Relaxed structures: Fm-3m CeO2(111) on Cmcm La3TaO7(110)

4 cells of CeO2(111) on 1 of La3TaO7(110), with [1-21] along [1-10]; the film is strained by +1.4% and +1.1% in the plane and −1.1% along its normal. The learned potential PET-MAD placed the film on the substrate, for up to three pairs of terminations. DFT then relaxed up to 6 Å on each side of the interface, with the rest of the substrate held and the rest of the film rigid, and the same atoms of each slab alone.

The interface (24 Ce, 18 La, 90 O and 6 Ta atoms), relaxed in r2SCAN+rVV10:
138
Lattice="6.7355 0 0 0 7.7489 0 0 0 50.4" pbc="T T F"
La 0.929 7.46 6.907
O 6.369 5.897 7.195
O 6.348 1.553 7.398
La 4.2 2.221 7.44
O 3.185 0.122 7.707
O 2.893 4.067 7.776
O 1.021 7.399 9.327
O 2.501 1.979 9.449
La 5.823 5.717 9.38
O 4.817 3.411 9.5
Ta 2.958 0.047 9.708
Ta 2.781 3.961 9.67
La 6.725 1.91 9.788
O 0.909 4.203 9.906
O 4.858 0.313 9.977
O 3.28 5.848 10
O 2.607 0.252 11.626
O 2.892 3.675 11.679
O 6.103 5.85 11.778
O 6.365 1.937 12.125
La 1.692 5.812 12.32
La 5.055 0 12.776
La 5.055 3.875 12.776
La 1.682 1.937 13.232
O 3.745 5.812 13.427
O 3.96 1.937 13.746
O 0.796 4.141 13.962
O 0.796 7.482 13.962
O 0.15 1.937 15.493
O 5.224 4.141 15.517
O 5.224 7.482 15.517
La 3.366 5.812 15.731
Ta 0.423 0 15.898
Ta 0.423 3.875 15.898
La 4.216 1.937 16.064
O 2.358 0.267 16.279
O 2.358 3.608 16.279
O 0.696 5.812 16.303
O 0.05 0.267 17.834
O 0.05 3.608 17.834
O 3.622 5.812 18.049
O 3.837 1.937 18.368
La 5.9 5.812 18.563
La 2.527 0 19.019
La 2.527 3.875 19.019
La 5.89 1.937 19.476
O 1.185 5.814 19.724
O 1.48 1.965 20.096
O 4.926 4.14 20.112
O 4.785 7.527 20.101
O 4.27 1.984 21.71
O 2.668 4.203 21.786
Ta 4.563 3.912 22.014
La 0.836 5.883 22.011
O 2.689 7.421 21.977
Ta 4.707 0.07 22.122
O 6.6 0.405 22.068
La 1.751 1.865 22.442
O 6.536 3.554 22.424
O 5.022 5.848 22.402
O 4.399 0.237 23.993
O 4.272 3.796 23.975
O 1.117 5.593 24.43
La 3.38 5.965 24.479
La 6.46 3.796 24.766
O 1.191 1.994 24.982
O 5.206 5.649 26.214
O 2.506 7.504 26.469
O 5.61 2.01 26.612
O 2.362 4.038 26.571
Ce 1.237 1.799 27.061
Ce 4.587 0.056 27.263
Ce 4.436 3.851 27.436
Ce 1.256 5.779 27.355
O 0.065 7.634 27.907
O 3.348 1.875 28.037
O 0.018 3.992 27.996
O 3.447 5.803 28.234
O 4.599 0.045 29.574
O 1.123 1.895 29.565
O 1.173 5.811 29.642
O 4.538 3.797 29.661
Ce 0.048 0.004 30.37
Ce 3.393 1.897 30.389
Ce 0.068 3.835 30.357
Ce 3.431 5.805 30.421
O 2.283 3.835 31.146
O 5.659 5.802 31.143
O 5.674 1.91 31.174
O 2.311 7.746 31.152
O 3.424 1.918 32.704
O 0.056 3.855 32.704
O 3.424 5.792 32.704
O 0.056 7.729 32.704
Ce 5.668 1.918 33.474
Ce 2.3 3.855 33.474
Ce 5.668 5.792 33.474
Ce 2.3 7.729 33.474
O 1.177 1.917 34.245
O 4.545 3.854 34.245
O 1.177 5.791 34.245
O 4.545 7.729 34.245
O 5.669 1.918 35.8
O 2.301 3.855 35.8
O 5.669 5.792 35.8
O 2.301 7.729 35.8
Ce 1.178 1.918 36.57
Ce 4.545 3.855 36.57
Ce 1.178 5.792 36.57
Ce 4.545 7.729 36.57
O 3.422 1.917 37.34
O 0.054 3.854 37.34
O 3.422 5.791 37.34
O 0.054 7.729 37.34
O 1.18 1.916 38.89
O 4.548 3.853 38.89
O 1.18 5.791 38.89
O 4.548 7.728 38.89
Ce 3.422 1.92 39.65
Ce 0.055 3.857 39.65
Ce 3.422 5.794 39.65
Ce 0.055 7.732 39.65
O 5.671 1.916 40.429
O 2.304 3.854 40.429
O 5.671 5.791 40.429
O 2.304 7.728 40.429
O 3.43 1.917 41.926
O 0.062 3.854 41.926
O 3.43 5.791 41.926
O 0.062 7.728 41.926
Ce 5.673 1.916 42.715
Ce 2.306 3.853 42.715
Ce 5.673 5.79 42.715
Ce 2.306 7.728 42.715
O 1.189 1.918 43.436
O 4.556 3.855 43.436
O 1.189 5.792 43.436
O 4.556 7.73 43.436

The strained slab of Fm-3m CeO2(111) alone (24 Ce and 48 O atoms), relaxed in r2SCAN+rVV10:
72
Lattice="6.7355 0 0 0 7.7489 0 0 0 30.24" pbc="T T F"
O 2.324 0.01 6.685
O 5.692 1.947 6.685
O 2.324 3.884 6.685
O 5.692 5.821 6.685
Ce 4.576 0.011 7.417
Ce 1.208 1.948 7.417
Ce 4.576 3.885 7.417
Ce 1.208 5.822 7.417
O 0.084 0.01 8.196
O 3.452 1.947 8.196
O 0.084 3.885 8.196
O 3.452 5.822 8.196
O 4.578 0.01 9.699
O 1.21 1.948 9.699
O 4.578 3.885 9.699
O 1.21 5.822 9.699
Ce 0.088 0.011 10.481
Ce 3.456 1.948 10.481
Ce 0.088 3.885 10.481
Ce 3.456 5.822 10.481
O 2.333 0.01 11.251
O 5.701 1.948 11.251
O 2.333 3.885 11.251
O 5.701 5.822 11.251
O 0.091 0.011 12.802
O 3.459 1.948 12.802
O 0.091 3.885 12.802
O 3.459 5.822 12.802
Ce 2.336 0.011 13.572
Ce 5.704 1.948 13.572
Ce 2.336 3.885 13.572
Ce 5.704 5.823 13.572
O 4.58 0.01 14.342
O 1.213 1.947 14.342
O 4.58 3.885 14.342
O 1.213 5.822 14.342
O 2.337 0.011 15.897
O 5.704 1.948 15.897
O 2.337 3.885 15.897
O 5.704 5.822 15.897
Ce 4.581 0.011 16.668
Ce 1.213 1.948 16.668
Ce 4.581 3.885 16.668
Ce 1.213 5.823 16.668
O 0.09 0.01 17.438
O 3.458 1.947 17.438
O 0.09 3.885 17.438
O 3.458 5.822 17.438
O 4.583 0.009 18.988
O 1.216 1.947 18.988
O 4.583 3.884 18.988
O 1.216 5.821 18.988
Ce 0.09 0.013 19.748
Ce 3.458 1.95 19.748
Ce 0.09 3.888 19.748
Ce 3.458 5.825 19.748
O 2.339 0.01 20.527
O 5.707 1.947 20.527
O 2.339 3.884 20.527
O 5.707 5.821 20.527
O 0.098 0.01 22.024
O 3.465 1.947 22.024
O 0.098 3.884 22.024
O 3.465 5.822 22.024
Ce 2.341 0.009 22.813
Ce 5.709 1.946 22.813
Ce 2.341 3.884 22.813
Ce 5.709 5.821 22.813
O 4.592 0.011 23.534
O 1.224 1.948 23.534
O 4.592 3.886 23.534
O 1.224 5.823 23.534

The interface (24 Ce, 18 La, 90 O and 6 Ta atoms), relaxed in r2SCAN+rVV10:
138
Lattice="6.7355 0 0 0 7.7489 0 0 0 51.84" pbc="T T F"
O 2.303 1.428 6.658
La 1.176 0.002 7.666
La 4.007 2.03 7.918
O 6.221 1.352 8.299
O 3.35 7.594 8.701
O 3.652 4.165 8.809
O 2.603 1.977 10.132
O 1.033 7.422 10.162
O 1.021 4.251 10.327
La 5.808 5.769 10.352
Ta 2.973 0.011 10.607
La 6.647 1.972 10.617
Ta 2.922 3.9 10.557
O 4.886 0.261 11.004
O 3.245 5.852 11.002
O 4.926 3.628 11.066
O 2.577 0.291 12.509
O 2.667 3.633 12.532
O 6.131 5.842 12.558
O 6.365 1.937 12.972
La 1.692 5.812 13.166
La 5.055 0 13.623
La 5.055 3.875 13.623
La 1.682 1.937 14.079
O 3.745 5.812 14.274
O 3.96 1.937 14.593
O 0.796 4.141 14.808
O 0.796 7.482 14.808
O 0.15 1.937 16.339
O 5.224 4.141 16.363
O 5.224 7.482 16.363
La 3.366 5.812 16.578
Ta 0.423 0 16.744
Ta 0.423 3.875 16.744
La 4.216 1.937 16.911
O 2.358 0.267 17.125
O 2.358 3.608 17.125
O 0.696 5.812 17.149
O 0.05 0.267 18.68
O 0.05 3.608 18.68
O 3.622 5.812 18.896
O 3.837 1.937 19.215
La 5.9 5.812 19.41
La 2.527 0 19.866
La 2.527 3.875 19.866
La 5.89 1.937 20.322
O 1.169 5.76 20.577
O 1.452 1.957 20.927
O 4.98 4.166 21.005
O 4.924 7.512 20.977
O 2.644 7.487 22.354
O 4.331 1.967 22.542
O 2.694 4.107 22.542
Ta 4.601 3.885 22.902
La 0.913 5.83 22.874
Ta 4.648 7.744 22.939
La 1.792 1.838 23.133
O 6.536 0.368 23.218
O 6.545 3.512 23.308
O 4.997 5.843 23.345
O 3.765 0.238 24.644
O 4.293 3.794 24.873
O 1.372 5.208 25.161
La 3.492 5.918 25.681
La 6.469 3.806 25.774
O 5.486 5.532 26.897
O 0.039 3.35 28.127
O 3.022 5.719 28.162
O 3.174 1.745 28.375
O 6.64 7.693 28.438
Ce 5.471 5.675 28.986
Ce 2.125 3.629 29.126
Ce 2.066 7.571 29.14
Ce 5.476 1.708 29.153
O 4.399 3.726 29.791
O 0.92 5.535 29.848
O 4.326 7.519 29.856
O 0.998 1.769 29.994
O 5.436 1.737 31.397
O 2.159 3.695 31.396
O 5.46 5.623 31.445
O 2.091 7.507 31.4
Ce 0.992 1.731 32.212
Ce 4.358 3.697 32.172
Ce 0.96 5.602 32.171
Ce 4.347 7.527 32.188
O 6.604 3.666 32.942
O 3.218 1.728 32.955
O 3.222 5.609 32.964
O 6.593 7.555 32.957
O 0.983 1.733 34.505
O 4.351 3.67 34.505
O 0.983 5.608 34.505
O 4.351 7.545 34.505
Ce 3.228 1.733 35.276
Ce 6.595 3.67 35.276
Ce 3.228 5.608 35.276
Ce 6.595 7.545 35.276
O 5.472 1.732 36.046
O 2.104 3.67 36.046
O 5.472 5.607 36.046
O 2.104 7.544 36.046
O 3.228 1.733 37.601
O 6.596 3.67 37.601
O 3.228 5.608 37.601
O 6.596 7.545 37.601
Ce 5.473 1.733 38.371
Ce 2.105 3.67 38.371
Ce 5.473 5.608 38.371
Ce 2.105 7.545 38.371
O 0.982 1.732 39.142
O 4.349 3.67 39.142
O 0.982 5.607 39.142
O 4.349 7.544 39.142
O 5.475 1.732 40.691
O 2.107 3.669 40.691
O 5.475 5.606 40.691
O 2.107 7.543 40.691
Ce 0.982 1.735 41.452
Ce 4.35 3.673 41.452
Ce 0.982 5.61 41.452
Ce 4.35 7.547 41.452
O 3.231 1.732 42.23
O 6.598 3.669 42.23
O 3.231 5.606 42.23
O 6.598 7.544 42.23
O 0.989 1.732 43.728
O 4.357 3.669 43.728
O 0.989 5.607 43.728
O 4.357 7.544 43.728
Ce 3.233 1.731 44.517
Ce 6.601 3.669 44.517
Ce 3.233 5.606 44.517
Ce 6.601 7.543 44.517
O 5.484 1.733 45.237
O 2.116 3.671 45.237
O 5.484 5.608 45.237
O 2.116 7.545 45.237

The interface (24 Ce, 18 La, 90 O and 6 Ta atoms), relaxed in r2SCAN+rVV10:
138
Lattice="6.7355 0 0 0 7.7489 0 0 0 53.76" pbc="T T F"
O 2.215 6.614 7.213
La 3.994 5.746 8.141
La 1.134 7.738 8.626
O 6.074 6.452 8.853
O 3.242 7.333 9.67
O 3.622 4.261 9.767
O 0.943 7.537 11.139
O 2.471 1.951 11.167
O 0.991 4.189 11.314
La 5.865 5.791 11.257
Ta 2.91 3.84 11.523
Ta 2.94 0.029 11.564
La 6.596 2.006 11.698
O 4.851 0.316 11.9
O 4.888 3.607 12.04
O 3.149 5.845 11.991
O 2.59 0.274 13.484
O 2.652 3.614 13.498
O 6.13 5.863 13.565
O 6.365 1.937 13.942
La 1.692 5.812 14.137
La 5.055 0 14.593
La 5.055 3.875 14.593
La 1.682 1.937 15.049
O 3.745 5.812 15.244
O 3.96 1.937 15.563
O 0.796 4.141 15.779
O 0.796 7.482 15.779
O 0.15 1.937 17.31
O 5.224 4.141 17.334
O 5.224 7.482 17.334
La 3.366 5.812 17.549
Ta 0.423 0 17.715
Ta 0.423 3.875 17.715
La 4.216 1.937 17.881
O 2.358 0.267 18.096
O 2.358 3.608 18.096
O 0.696 5.812 18.12
O 0.05 0.267 19.651
O 0.05 3.608 19.651
O 3.622 5.812 19.866
O 3.837 1.937 20.186
La 5.9 5.812 20.38
La 2.527 0 20.837
La 2.527 3.875 20.837
La 5.89 1.937 21.293
O 1.151 5.759 21.619
O 1.449 2.012 21.836
O 4.915 7.494 21.908
O 4.975 4.122 22.004
O 2.677 7.501 23.276
O 4.425 1.962 23.528
O 2.764 4.168 23.679
La 1.028 5.88 23.823
Ta 4.682 3.89 23.934
Ta 4.658 7.681 23.87
O 6.562 0.327 24.119
La 1.728 1.898 24.131
O 5.117 5.819 24.245
O 6.664 3.67 24.362
O 3.765 0.209 25.572
O 4.471 3.483 25.919
O 1.541 2.494 26.522
La 6.561 3.75 26.927
La 3.57 1.726 27.188
O 5.619 2.143 28.268
O 0.168 4.362 29.401
O 3.153 1.98 29.611
O 3.291 5.951 29.694
O 0.038 7.741 29.803
Ce 5.595 2.01 30.362
Ce 2.183 0.094 30.522
Ce 2.219 4.059 30.462
Ce 5.61 5.952 30.485
O 4.529 3.972 31.14
O 4.449 0.139 31.219
O 1.017 2.163 31.21
O 1.116 5.893 31.344
O 2.277 3.982 32.748
O 2.2 0.163 32.757
O 5.57 2.054 32.804
O 5.563 5.934 32.756
Ce 4.469 0.141 33.541
Ce 1.078 2.079 33.53
Ce 4.47 3.981 33.522
Ce 1.102 5.936 33.573
O 6.709 0.118 34.314
O 3.334 2.063 34.319
O 6.722 4.006 34.301
O 3.333 5.945 34.309
O 4.465 0.126 35.861
O 1.097 2.063 35.861
O 4.465 4.001 35.861
O 1.097 5.938 35.861
Ce 6.71 0.126 36.631
Ce 3.342 2.063 36.631
Ce 6.71 4.001 36.631
Ce 3.342 5.938 36.631
O 2.219 0.126 37.402
O 5.586 2.063 37.402
O 2.219 4 37.402
O 5.586 5.937 37.402
O 6.71 0.126 38.957
O 3.343 2.063 38.957
O 6.71 4.001 38.957
O 3.343 5.938 38.957
Ce 2.219 0.126 39.727
Ce 5.587 2.063 39.727
Ce 2.219 4.001 39.727
Ce 5.587 5.938 39.727
O 4.464 0.126 40.498
O 1.096 2.063 40.498
O 4.464 4 40.498
O 1.096 5.937 40.498
O 2.222 0.125 42.047
O 5.59 2.062 42.047
O 2.222 3.999 42.047
O 5.59 5.936 42.047
Ce 4.464 0.128 42.807
Ce 1.096 2.066 42.807
Ce 4.464 4.003 42.807
Ce 1.096 5.94 42.807
O 6.713 0.125 43.586
O 3.345 2.062 43.586
O 6.713 3.999 43.586
O 3.345 5.937 43.586
O 4.471 0.125 45.084
O 1.104 2.063 45.084
O 4.471 4 45.084
O 1.104 5.937 45.084
Ce 6.715 0.124 45.872
Ce 3.347 2.062 45.872
Ce 6.715 3.999 45.872
Ce 3.347 5.936 45.872
O 2.23 0.127 46.593
O 5.598 2.064 46.593
O 2.23 4.001 46.593
O 5.598 5.938 46.593
